Relaxed structures from a DFT study of interstitial O at the Σ3 (112)[1-10] symmetric tilt grain boundary in L12 Al3Sc

They can include metastable forms and reference structures, such as a clean host or a free molecule. Learned potentials proposed many of the starting structures, and made any amorphous part.

A periodic cell (Al180OSc60), relaxed in r2SCAN with the first 40 atoms held:
241
Lattice="11.5587 7.0782 0 -11.5587 7.0782 0 0 0 25.6101" pbc="T T T"
Sc 0 2.244 0.125
Sc 0 9.322 0.125
Al -7.167 4.613 0.354
Al -4.392 4.613 0.354
Al 4.392 4.613 0.354
Al 7.167 4.613 0.354
Al -1.486 4.699 0.416
Al 1.485 4.699 0.416
Al -1.486 11.777 0.416
Al 1.485 11.777 0.416
Sc -2.957 2.21 0.86
Sc 2.957 2.21 0.86
Al -5.78 9.195 0.866
Al 5.779 9.195 0.866
Sc -2.957 9.288 0.86
Sc 2.957 9.288 0.86
Al -10.169 7.025 1.826
Al -1.39 7.025 1.826
Al 1.39 7.025 1.826
Al 10.169 7.025 1.826
Al -7.186 6.944 1.862
Al -4.374 6.944 1.862
Al 4.373 6.943 1.862
Al 7.185 6.943 1.862
Al -5.78 4.835 23.697
Sc -2.883 4.805 23.654
Sc 2.883 4.805 23.654
Al 5.779 4.835 23.697
Sc -2.883 11.883 23.654
Sc 2.883 11.883 23.654
Al 0 4.733 23.753
Al 0 11.811 23.753
Al -9.997 7.127 24.718
Al -1.562 7.127 24.718
Al 1.562 7.127 24.718
Al 9.997 7.127 24.718
Al -7.208 7.172 24.718
Al -4.351 7.172 24.718
Al 4.351 7.172 24.718
Al 7.208 7.172 24.718
Al -2.903 4.571 2.739
Al 2.901 4.57 2.737
Al -2.9 11.648 2.743
Al 2.9 11.648 2.742
Sc -5.782 4.562 2.774
Sc -0.001 4.614 2.771
Sc 5.781 4.56 2.773
Sc 0 11.693 2.777
Al -1.425 2.217 3.402
Al 1.421 2.219 3.403
Al -1.424 9.296 3.406
Al 1.421 9.298 3.407
Al -7.223 9.276 3.464
Al -4.337 9.278 3.468
Al 4.334 9.278 3.466
Al 7.22 9.278 3.467
Al -0.002 6.982 4.342
Sc 2.884 6.963 4.348
Al 5.779 6.962 4.348
Al -0.002 14.057 4.346
Sc -8.678 6.962 4.353
Al -5.784 6.96 4.351
Sc -2.888 6.965 4.351
Sc 8.675 6.964 4.353
Al -7.231 4.609 5.225
Al -4.339 4.608 5.216
Al -1.45 4.615 5.204
Al 1.442 4.614 5.201
Al 4.336 4.608 5.21
Al 7.226 4.609 5.223
Al -1.446 11.696 5.22
Al 1.443 11.695 5.22
Al -2.885 2.247 5.979
Al 2.877 2.246 5.975
Sc -0.005 2.251 5.962
Sc -5.785 9.315 5.993
Al -2.886 9.33 5.98
Sc -0.003 9.333 5.972
Al 2.881 9.329 5.982
Sc 5.778 9.316 5.992
Al -4.34 6.954 6.85
Al -1.449 6.966 6.85
Al 1.438 6.966 6.845
Al 4.333 6.956 6.841
Al -10.122 6.961 6.864
Al -7.24 6.952 6.856
Al 7.23 6.952 6.854
Al 10.117 6.964 6.863
Al -5.789 4.59 7.746
Sc -2.911 4.606 7.729
Al -0.008 4.61 7.701
Sc 2.899 4.605 7.704
Al 5.779 4.592 7.74
Al -0.004 11.691 7.747
Sc -2.896 11.684 7.76
Sc 2.888 11.681 7.765
Al -1.441 2.239 8.465
Al 1.428 2.242 8.464
Al -7.239 9.3 8.466
Al -4.341 9.298 8.467
Al -1.441 9.318 8.472
Al 1.43 9.312 8.476
Al 4.328 9.293 8.465
Al 7.223 9.296 8.468
Al 2.91 6.936 9.344
Sc 5.775 6.949 9.33
Sc -5.791 6.951 9.331
Al -8.662 6.958 9.385
Al -2.921 6.955 9.361
Sc -0.021 6.964 9.368
Al 8.651 6.955 9.38
Sc -0.005 14.047 9.399
Al 1.451 4.653 10.195
Al -1.514 4.67 10.268
Al 4.328 4.674 10.431
Al -1.504 11.772 10.372
Al 1.494 11.764 10.377
Al -7.203 4.663 10.485
Al -4.367 4.659 10.452
Al 7.185 4.661 10.469
Sc -2.884 2.277 10.847
Sc -2.901 9.351 10.842
Al -0.011 2.315 10.934
Sc 2.866 2.297 10.853
Al -5.796 9.333 10.892
Sc 2.893 9.339 10.853
Al 5.781 9.321 10.898
Al -0.014 9.406 10.939
Al 1.514 7.098 11.747
Al -10.004 7.039 11.91
Al -7.217 6.99 11.916
Al -4.372 6.972 11.912
Al -1.617 7.014 11.877
Al 4.377 6.978 11.914
Al 7.21 6.98 11.917
Al 9.996 7.029 11.911
Sc -0.014 4.753 12.753
Sc -0.003 11.923 12.92
Al -1.499 2.362 13.226
Al 1.491 2.381 13.227
Al -1.473 9.443 13.205
Al -7.163 9.53 13.166
Al -4.393 9.53 13.163
Al 1.489 9.503 13.219
Al 4.39 9.532 13.176
Al 7.174 9.542 13.165
O 1.391 6.18 13.311
Sc 2.968 4.834 13.749
Sc -2.939 4.865 13.691
Al -5.769 4.961 13.674
Al 5.798 4.953 13.688
Sc -2.947 11.935 13.667
Sc 2.965 11.952 13.671
Al -10.164 7.138 14.635
Al 10.18 7.129 14.633
Al -1.437 7.154 14.646
Al -7.177 7.213 14.671
Al -4.371 7.209 14.676
Al 4.418 7.212 14.697
Al 7.204 7.212 14.67
Al 1.439 7.24 14.784
Al -2.888 2.516 15.564
Sc 0.01 2.487 15.582
Al 2.908 2.49 15.57
Sc -0.003 9.538 15.581
Sc -5.778 9.595 15.592
Al -2.9 9.58 15.552
Al 2.922 9.59 15.556
Sc 5.797 9.602 15.591
Al -1.4 4.872 16.245
Al -1.417 11.937 16.217
Al 1.431 11.937 16.214
Al -7.214 4.88 16.285
Al -4.326 4.882 16.29
Al 4.365 4.868 16.319
Al 7.237 4.876 16.286
Al 1.467 4.82 16.369
Al 0.007 0.103 17.157
Sc -8.669 7.187 17.174
Al -5.773 7.198 17.171
Sc -2.881 7.193 17.18
Al -0.004 7.163 17.183
Sc 2.905 7.181 17.191
Al 5.797 7.199 17.175
Sc 8.684 7.194 17.171
Al -1.437 2.462 18.037
Al 1.447 2.456 18.048
Al -7.22 9.547 18.047
Al -4.328 9.547 18.042
Al -1.439 9.533 18.035
Al 1.449 9.529 18.03
Al 4.34 9.549 18.038
Al 7.234 9.55 18.044
Sc -5.777 4.844 18.812
Al -2.882 4.827 18.806
Sc -0.007 4.822 18.831
Al 2.889 4.82 18.825
Sc 5.793 4.843 18.823
Al -2.873 11.906 18.799
Sc 0.008 11.898 18.781
Al 2.887 11.904 18.795
Al -10.116 7.189 19.682
Al -7.229 7.205 19.674
Al -4.326 7.207 19.676
Al -1.442 7.199 19.693
Al 1.441 7.194 19.692
Al 4.337 7.205 19.68
Al 7.242 7.207 19.674
Al 10.127 7.194 19.68
Sc -2.89 2.474 20.578
Al 0.004 2.459 20.568
Sc 2.898 2.469 20.584
Al 0.001 9.541 20.561
Sc 2.895 9.549 20.574
Al -5.774 9.568 20.566
Sc -2.891 9.553 20.579
Al 5.783 9.57 20.568
Al -1.433 4.835 21.299
Al 1.435 4.834 21.298
Al -7.228 4.861 21.282
Al -4.328 4.864 21.281
Al 4.338 4.859 21.29
Al 7.236 4.861 21.282
Al -1.427 11.916 21.286
Al 1.433 11.914 21.285
Sc -5.778 7.21 22.148
Sc 5.784 7.21 22.147
Sc 0.003 0.098 22.217
Al -8.653 7.204 22.197
Al -2.903 7.207 22.197
Sc 0.001 7.178 22.218
Al 2.906 7.206 22.197
Al 8.66 7.205 22.193
Al -1.494 2.384 23.185
Al 1.494 2.384 23.186
Al -1.494 9.463 23.186
Al 1.495 9.462 23.185
Al -7.198 9.495 23.302
Al -4.358 9.497 23.296
Al 4.358 9.495 23.295
Al 7.199 9.496 23.296

A periodic cell (Al180OSc60), relaxed in r2SCAN with the first 40 atoms held:
241
Lattice="11.5587 7.0782 0 -11.5587 7.0782 0 0 0 25.6101" pbc="T T T"
Sc 0 2.244 0.125
Sc 0 9.322 0.125
Al -7.167 4.613 0.354
Al -4.392 4.613 0.354
Al 4.392 4.613 0.354
Al 7.167 4.613 0.354
Al -1.486 4.699 0.416
Al 1.485 4.699 0.416
Al -1.486 11.777 0.416
Al 1.485 11.777 0.416
Sc -2.957 2.21 0.86
Sc 2.957 2.21 0.86
Al -5.78 9.195 0.866
Al 5.779 9.195 0.866
Sc -2.957 9.288 0.86
Sc 2.957 9.288 0.86
Al -10.169 7.025 1.826
Al -1.39 7.025 1.826
Al 1.39 7.025 1.826
Al 10.169 7.025 1.826
Al -7.186 6.944 1.862
Al -4.374 6.944 1.862
Al 4.373 6.943 1.862
Al 7.185 6.943 1.862
Al -5.78 4.835 23.697
Sc -2.883 4.805 23.654
Sc 2.883 4.805 23.654
Al 5.779 4.835 23.697
Sc -2.883 11.883 23.654
Sc 2.883 11.883 23.654
Al 0 4.733 23.753
Al 0 11.811 23.753
Al -9.997 7.127 24.718
Al -1.562 7.127 24.718
Al 1.562 7.127 24.718
Al 9.997 7.127 24.718
Al -7.208 7.172 24.718
Al -4.351 7.172 24.718
Al 4.351 7.172 24.718
Al 7.208 7.172 24.718
Al -2.9 4.571 2.743
Al 2.901 4.569 2.736
Al -2.898 11.649 2.742
Al 2.902 11.65 2.743
Sc -5.779 4.562 2.777
Sc -0.001 4.614 2.773
Sc 5.782 4.56 2.772
Sc 0.003 11.694 2.776
Al -1.424 2.219 3.406
Al 1.421 2.219 3.403
Al -1.422 9.299 3.405
Al 1.423 9.301 3.405
Al -7.222 9.277 3.466
Al -4.334 9.279 3.467
Al 4.337 9.279 3.467
Al 7.223 9.279 3.468
Al -0.001 6.985 4.342
Sc 2.883 6.964 4.346
Al 5.781 6.962 4.347
Al 0.004 14.059 4.348
Sc -8.673 6.963 4.355
Al -5.778 6.96 4.353
Sc -2.885 6.967 4.353
Sc 8.679 6.965 4.354
Al -7.224 4.609 5.229
Al -4.331 4.61 5.224
Al -1.445 4.622 5.216
Al 1.442 4.618 5.201
Al 4.336 4.606 5.209
Al 7.234 4.606 5.215
Al -1.44 11.7 5.22
Al 1.449 11.698 5.221
Al 2.883 2.247 5.977
Al -2.878 2.253 5.978
Sc 0.001 2.256 5.968
Sc -5.777 9.312 5.992
Al -2.881 9.332 5.983
Sc 0 9.338 5.971
Al 2.882 9.331 5.982
Sc 5.782 9.314 5.994
Al 1.431 6.971 6.844
Al 4.328 6.956 6.833
Al 7.241 6.953 6.845
Al -7.23 6.95 6.86
Al -10.112 6.965 6.867
Al -4.328 6.954 6.857
Al -1.444 6.97 6.858
Al 10.128 6.964 6.863
Al -0.005 4.62 7.73
Sc 2.877 4.607 7.698
Al 5.776 4.586 7.715
Al 0.005 11.696 7.745
Al -5.775 4.588 7.753
Sc -2.893 4.61 7.755
Sc -2.891 11.688 7.761
Sc 2.901 11.683 7.771
Al -1.424 2.245 8.468
Al 1.437 2.246 8.473
Al -7.232 9.305 8.464
Al -4.335 9.299 8.47
Al -1.432 9.325 8.473
Al 1.433 9.322 8.473
Al 4.334 9.289 8.467
Al 7.239 9.3 8.466
Sc -5.78 6.944 9.339
Al 2.884 6.944 9.325
Sc 5.8 6.939 9.303
Al -8.649 6.962 9.393
Al -2.906 6.958 9.376
Sc -0.008 6.986 9.384
Al 8.679 6.964 9.373
Sc 0.014 14.06 9.398
Al 4.369 4.625 10.224
Al -1.487 4.701 10.345
Al 1.499 4.709 10.324
Al -1.486 11.778 10.37
Al 1.506 11.769 10.385
Al -7.194 4.65 10.502
Al -4.352 4.662 10.479
Al 7.196 4.667 10.492
Sc -2.859 2.288 10.841
Sc -2.885 9.358 10.842
Sc 2.888 2.306 10.862
Al 0.011 2.356 10.939
Al -5.784 9.329 10.897
Sc 2.886 9.324 10.853
Al 5.805 9.306 10.883
Al 0.002 9.421 10.947
Al 4.37 7.033 11.711
Al -9.991 7.034 11.916
Al -7.202 6.989 11.918
Al -4.362 6.986 11.913
Al -1.565 7.03 11.905
Al 1.519 7.039 11.894
Al 7.301 7.018 11.878
Al 10.037 7.043 11.908
Sc 0.004 4.825 12.888
Sc 0.003 11.912 12.931
Al -1.479 2.381 13.224
Al 1.465 2.365 13.231
Al -7.188 9.507 13.184
Al -1.487 9.457 13.216
Al 1.491 9.454 13.231
Al 7.174 9.539 13.152
Al -4.384 9.556 13.151
Al 4.39 9.579 13.151
O 4.548 6.123 13.3
Sc -2.959 4.87 13.664
Al -5.784 4.965 13.668
Sc -2.949 11.962 13.669
Sc 2.952 11.951 13.674
Sc 2.917 4.8 13.766
Al 5.852 4.875 13.805
Al -10.166 7.131 14.643
Al -1.39 7.129 14.621
Al 10.18 7.138 14.639
Al 1.372 7.125 14.65
Al -7.189 7.209 14.681
Al -4.378 7.22 14.663
Al 7.249 7.233 14.685
Al 4.359 7.279 14.762
Al -2.895 2.509 15.557
Sc -0.001 2.47 15.594
Al 2.881 2.467 15.586
Sc -0.006 9.543 15.584
Sc -5.792 9.61 15.589
Al -2.907 9.597 15.551
Al 2.89 9.587 15.552
Sc 5.787 9.589 15.579
Al -1.429 4.859 16.223
Al -1.424 11.94 16.228
Al 1.421 11.937 16.221
Al 1.41 4.844 16.27
Al -7.224 4.871 16.279
Al -4.338 4.88 16.274
Al 7.231 4.888 16.32
Al 4.323 4.846 16.369
Al 0.001 0.098 17.166
Sc -8.677 7.177 17.184
Al -5.782 7.197 17.163
Sc -2.886 7.196 17.159
Al -0.005 7.176 17.167
Sc 2.877 7.177 17.175
Al 5.793 7.179 17.174
Sc 8.684 7.196 17.183
Al -1.446 2.46 18.037
Al 1.439 2.452 18.046
Al -7.229 9.541 18.048
Al -4.333 9.548 18.042
Al -1.447 9.54 18.032
Al 1.442 9.531 18.032
Al 4.335 9.534 18.029
Al 7.225 9.544 18.041
Sc -5.783 4.838 18.804
Al -2.887 4.827 18.793
Sc -0.008 4.823 18.797
Al 2.877 4.823 18.822
Sc 5.788 4.838 18.842
Al -2.874 11.904 18.809
Sc 0.005 11.899 18.788
Al 2.881 11.899 18.797
Al -10.119 7.19 19.687
Al -7.231 7.201 19.675
Al -4.328 7.205 19.668
Al -1.443 7.194 19.678
Al 1.435 7.191 19.684
Al 4.329 7.202 19.675
Al 7.237 7.208 19.679
Al 10.123 7.194 19.684
Sc -2.893 2.474 20.578
Al -0.001 2.462 20.564
Sc 2.894 2.47 20.581
Sc -2.894 9.55 20.576
Al 0.001 9.54 20.559
Sc 2.895 9.547 20.572
Al -5.779 9.563 20.57
Al 5.781 9.565 20.562
Al -1.435 4.837 21.288
Al 1.428 4.835 21.293
Al -7.228 4.857 21.28
Al -4.331 4.862 21.277
Al 4.33 4.858 21.29
Al 7.232 4.859 21.288
Al -1.429 11.913 21.289
Al 1.432 11.912 21.288
Sc -5.778 7.207 22.145
Sc 5.78 7.208 22.145
Sc 0.001 0.099 22.217
Al -8.656 7.203 22.195
Al -2.904 7.205 22.192
Sc -0.002 7.178 22.216
Al 2.903 7.205 22.195
Al 8.656 7.206 22.196
Al -1.496 2.384 23.185
Al 1.495 2.383 23.187
Al -1.494 9.462 23.182
Al 1.493 9.462 23.181
Al -7.199 9.495 23.295
Al -4.359 9.496 23.294
Al 4.359 9.495 23.293
Al 7.198 9.496 23.297

A periodic cell (Al180OSc60), relaxed in r2SCAN with the first 40 atoms held:
241
Lattice="11.5587 7.0782 0 -11.5587 7.0782 0 0 0 25.6101" pbc="T T T"
Sc 0 2.244 0.125
Sc 0 9.322 0.125
Al -7.167 4.613 0.354
Al -4.392 4.613 0.354
Al 4.392 4.613 0.354
Al 7.167 4.613 0.354
Al -1.486 4.699 0.416
Al 1.485 4.699 0.416
Al -1.486 11.777 0.416
Al 1.485 11.777 0.416
Sc -2.957 2.21 0.86
Sc 2.957 2.21 0.86
Al -5.78 9.195 0.866
Al 5.779 9.195 0.866
Sc -2.957 9.288 0.86
Sc 2.957 9.288 0.86
Al -10.169 7.025 1.826
Al -1.39 7.025 1.826
Al 1.39 7.025 1.826
Al 10.169 7.025 1.826
Al -7.186 6.944 1.862
Al -4.374 6.944 1.862
Al 4.373 6.943 1.862
Al 7.185 6.943 1.862
Al -5.78 4.835 23.697
Sc -2.883 4.805 23.654
Sc 2.883 4.805 23.654
Al 5.779 4.835 23.697
Sc -2.883 11.883 23.654
Sc 2.883 11.883 23.654
Al 0 4.733 23.753
Al 0 11.811 23.753
Al -9.997 7.127 24.718
Al -1.562 7.127 24.718
Al 1.562 7.127 24.718
Al 9.997 7.127 24.718
Al -7.208 7.172 24.718
Al -4.351 7.172 24.718
Al 4.351 7.172 24.718
Al 7.208 7.172 24.718
Al -2.899 4.572 2.742
Al 2.903 4.572 2.743
Al -2.899 11.65 2.743
Al 2.902 11.651 2.742
Sc -5.778 4.563 2.776
Sc 0.002 4.616 2.776
Sc 5.78 4.563 2.776
Sc 0.002 11.695 2.777
Al -1.42 2.22 3.406
Al 1.425 2.221 3.407
Al -1.422 9.298 3.404
Al 1.425 9.3 3.406
Al -7.221 9.28 3.468
Al -4.334 9.281 3.47
Al 4.338 9.28 3.468
Al 7.225 9.28 3.469
Al 0.002 6.984 4.345
Al 0.003 14.062 4.347
Sc -8.672 6.967 4.355
Al -5.778 6.964 4.352
Sc -2.882 6.967 4.355
Sc 2.887 6.966 4.353
Al 5.782 6.963 4.353
Sc 8.678 6.967 4.354
Al -7.222 4.614 5.226
Al -4.329 4.613 5.222
Al -1.44 4.622 5.217
Al 1.449 4.621 5.216
Al 4.337 4.612 5.224
Al 7.229 4.612 5.223
Al -1.441 11.702 5.218
Al 1.448 11.701 5.218
Al -2.877 2.253 5.982
Sc 0.004 2.257 5.971
Al 2.886 2.256 5.985
Sc -5.777 9.318 5.997
Al -2.88 9.334 5.981
Sc 0.001 9.337 5.967
Al 2.885 9.335 5.98
Sc 5.784 9.318 5.996
Al -10.116 6.97 6.864
Al -7.227 6.957 6.856
Al -4.326 6.957 6.854
Al -1.438 6.97 6.857
Al 1.444 6.97 6.858
Al 4.337 6.955 6.85
Al 7.238 6.956 6.854
Al 10.124 6.968 6.864
Al -5.774 4.597 7.746
Sc -2.889 4.611 7.75
Al 0.005 4.617 7.734
Al 5.784 4.594 7.749
Al 0.004 11.698 7.738
Sc 2.9 4.613 7.752
Sc -2.889 11.689 7.756
Sc 2.9 11.694 7.755
Al -1.428 2.243 8.472
Al 1.438 2.249 8.478
Al -7.227 9.303 8.472
Al -4.327 9.302 8.468
Al -1.43 9.327 8.47
Al 1.436 9.332 8.464
Al 4.338 9.305 8.462
Al 7.238 9.302 8.469
Sc -5.774 6.953 9.332
Sc 5.788 6.958 9.326
Al -8.651 6.962 9.381
Al -2.902 6.957 9.373
Sc -0.006 6.986 9.373
Al 2.908 6.969 9.368
Al 8.661 6.957 9.38
Sc 0.003 14.056 9.396
Al -1.481 4.692 10.331
Al 1.504 4.705 10.349
Al -1.493 11.772 10.359
Al 1.492 11.775 10.351
Al -7.187 4.671 10.457
Al -4.348 4.665 10.467
Al 4.371 4.668 10.463
Al 7.206 4.665 10.471
Sc -2.874 2.278 10.849
Sc -2.883 9.349 10.844
Sc 2.897 9.381 10.832
Al 0.001 2.337 10.934
Sc 2.883 2.286 10.858
Al -5.775 9.327 10.89
Al 5.789 9.333 10.888
Al 0.008 9.424 10.929
Al 1.56 7.088 11.831
Al -9.992 7.018 11.909
Al -7.202 6.975 11.915
Al -4.346 6.977 11.916
Al -1.554 7.023 11.91
Al 4.354 6.995 11.904
Al 7.214 6.987 11.908
Al 10.009 7.03 11.907
Sc 0.018 4.821 12.868
Sc 0.002 11.897 12.909
Al 1.464 2.313 13.225
Al -1.476 2.383 13.228
Al -7.153 9.496 13.161
Al -4.388 9.538 13.16
Al -1.484 9.464 13.213
Al 1.487 9.452 13.206
Al 4.396 9.523 13.159
Al 7.166 9.542 13.162
Sc 2.967 4.845 13.569
Sc -2.952 4.863 13.689
Al -5.774 4.954 13.676
Al 5.798 4.972 13.673
Sc -2.955 11.95 13.663
Sc 2.963 11.931 13.66
O 1.156 5.397 14.533
Al -10.174 7.094 14.635
Al 10.167 7.116 14.631
Al -1.47 7.163 14.649
Al -7.192 7.198 14.664
Al -4.383 7.21 14.672
Al 1.448 7.208 14.657
Al 4.352 7.2 14.674
Al 7.181 7.212 14.666
Al 2.877 2.501 15.55
Al -2.907 9.58 15.549
Sc -0.029 2.409 15.614
Al -2.916 2.497 15.555
Sc 0 9.521 15.579
Sc -5.788 9.595 15.583
Al 2.903 9.595 15.562
Sc 5.772 9.587 15.588
Al -1.431 11.92 16.22
Al 1.426 11.924 16.222
Al -1.488 4.828 16.273
Al 1.473 4.832 16.269
Al -7.227 4.873 16.282
Al -4.348 4.873 16.287
Al 4.314 4.88 16.275
Al 7.22 4.878 16.275
Al -0.004 0.072 17.167
Sc -8.681 7.189 17.166
Al -5.786 7.196 17.163
Sc -2.894 7.192 17.177
Al 0.011 7.174 17.16
Sc 2.907 7.219 17.218
Al 5.787 7.194 17.164
Sc 8.676 7.185 17.162
Al -1.457 2.446 18.049
Al 1.436 2.44 18.043
Al -7.235 9.549 18.033
Al -4.34 9.546 18.036
Al -1.443 9.532 18.027
Al 1.437 9.538 18.039
Al 7.223 9.545 18.041
Al 4.338 9.553 18.047
Sc -5.785 4.843 18.811
Al -2.888 4.82 18.803
Sc 0.001 4.813 18.779
Al 2.886 4.829 18.817
Sc 5.777 4.842 18.804
Al -2.884 11.9 18.796
Sc -0.002 11.893 18.788
Al 2.879 11.905 18.797
Al -10.122 7.186 19.682
Al -7.236 7.204 19.669
Al -4.329 7.203 19.671
Al -1.438 7.188 19.679
Al 1.435 7.191 19.687
Al 4.337 7.208 19.682
Al 7.233 7.203 19.671
Al 10.116 7.185 19.682
Sc -2.897 2.469 20.582
Al -0.003 2.458 20.562
Sc 2.891 2.468 20.579
Sc -2.895 9.546 20.569
Al -0.002 9.538 20.558
Sc 2.893 9.548 20.576
Al -5.782 9.566 20.559
Al 5.779 9.569 20.568
Al -1.435 4.834 21.285
Al 1.428 4.834 21.288
Al -7.231 4.862 21.281
Al -4.332 4.859 21.282
Al 4.333 4.857 21.284
Al 7.229 4.859 21.278
Al -1.433 11.91 21.287
Al 1.43 11.913 21.287
Sc -5.78 7.209 22.143
Sc 5.782 7.209 22.147
Sc -0.002 0.096 22.217
Al -8.658 7.202 22.192
Al -2.903 7.204 22.192
Sc -0.002 7.176 22.213
Al 2.903 7.203 22.196
Al 8.655 7.202 22.193
Al -1.496 2.383 23.185
Al 1.494 2.382 23.184
Al -1.496 9.462 23.18
Al 1.493 9.461 23.184
Al -7.2 9.495 23.288
Al -4.361 9.496 23.29
Al 4.358 9.495 23.298
Al 7.198 9.495 23.295
